Relaxed point defects in Co3Mn2Si8 (P4/mmm)

Each is one defect in a periodic cell, named by the atoms that it adds and removes. Nearby atoms may have rearranged, and its site needn't be the most stable one. Unless it was free, the lattice is the bulk crystal's, which may come from another functional.

One Mn vacancy (Co24Mn15Si64), relaxed in r2SCAN:
103
Lattice="-7.6666 -7.6666 0 0 7.6666 10.4229 -15.3332 15.3332 20.8458" pbc="T T T"
Si -7.667 -5.825 1.284
Si -1.842 0 1.284
Mn -7.667 -3.869 2.667
Co -5.75 -1.916 2.672
Mn -3.798 0 2.667
Co -1.907 1.907 2.689
Si -9.584 -3.836 4.037
Si -7.667 -1.931 4.028
Si -5.736 0 4.028
Si -3.83 1.918 4.037
Si -7.667 -1.927 6.373
Si -5.74 0 6.373
Si -3.828 1.915 6.383
Si -1.915 3.828 6.383
Co -9.584 -1.918 7.741
Mn -7.667 0 7.715
Co -5.749 1.918 7.741
Mn -3.833 3.833 7.757
Si -13.412 0 9.174
Si -9.582 0 9.159
Si -11.498 1.915 9.168
Si -7.667 1.915 9.159
Si -9.581 3.832 9.168
Si -5.752 3.832 9.168
Si -7.667 5.745 9.174
Si -3.832 5.752 9.168
Co -7.667 0 10.375
Co -7.667 3.817 10.432
Co -3.833 3.833 10.422
Co -7.667 7.667 10.426
Co -3.817 7.667 10.432
Si -11.495 1.915 11.688
Si -9.582 3.829 11.688
Si -5.752 3.829 11.688
Si -7.667 5.741 11.683
Si -3.829 5.752 11.688
Si -5.741 7.667 11.683
Mn -11.5 3.833 13.089
Mn -15.333 3.869 13.089
Co -13.426 5.759 13.112
Co -9.583 5.75 13.095
Mn -11.535 7.667 13.089
Mn -7.667 7.667 13.087
Co -9.583 9.583 13.095
Co -5.75 9.583 13.095
Si -15.333 5.838 14.443
Si -13.505 7.667 14.443
Si -17.251 3.836 14.46
Si -13.415 3.836 14.46
Si -11.503 5.749 14.46
Si -9.597 7.667 14.451
Si -11.503 9.584 14.46
Si -7.667 9.597 14.451
Si -15.333 5.747 16.802
Si -11.505 5.751 16.805
Si -13.414 7.667 16.802
Si -9.593 7.667 16.796
Si -11.505 9.582 16.805
Si -7.667 9.593 16.796
Si -9.582 11.505 16.805
Si -5.751 11.505 16.805
Co -17.248 5.752 18.172
Co -13.418 5.752 18.172
Mn -15.333 7.667 18.185
Mn -11.497 7.667 18.186
Co -13.418 9.581 18.172
Co -9.584 9.584 18.164
Mn -11.5 11.5 18.18
Mn -7.667 11.497 18.186
Si -21.084 7.667 19.582
Si -17.254 7.667 19.597
Si -19.168 9.581 19.59
Si -15.333 9.588 19.597
Si -17.248 11.502 19.59
Si -13.418 11.502 19.59
Si -15.333 13.418 19.582
Si -11.502 13.418 19.59
Co -11.5 11.5 20.845
Co -15.333 11.517 20.854
Co -11.517 15.333 20.854
Si -19.171 9.582 22.111
Si -15.333 9.592 22.106
Si -17.248 11.504 22.111
Si -13.418 11.504 22.111
Si -11.504 13.418 22.111
Si -15.333 13.492 22.129
Si -13.492 15.333 22.129
Si -9.592 15.333 22.106
Mn -19.166 11.5 23.512
Co -17.241 13.426 23.535
Co -13.426 17.241 23.535
Si -21.082 11.497 24.883
Si -19.163 13.415 24.883
Si -17.162 15.333 24.866
Si -15.333 17.162 24.866
Si -19.161 13.418 27.228
Si -17.252 15.333 27.225
Si -15.333 17.252 27.225
Si -13.418 19.161 27.228
Co -21.082 13.415 28.587
Mn -19.17 15.333 28.609
Co -17.248 17.248 28.595
Mn -15.333 19.17 28.609
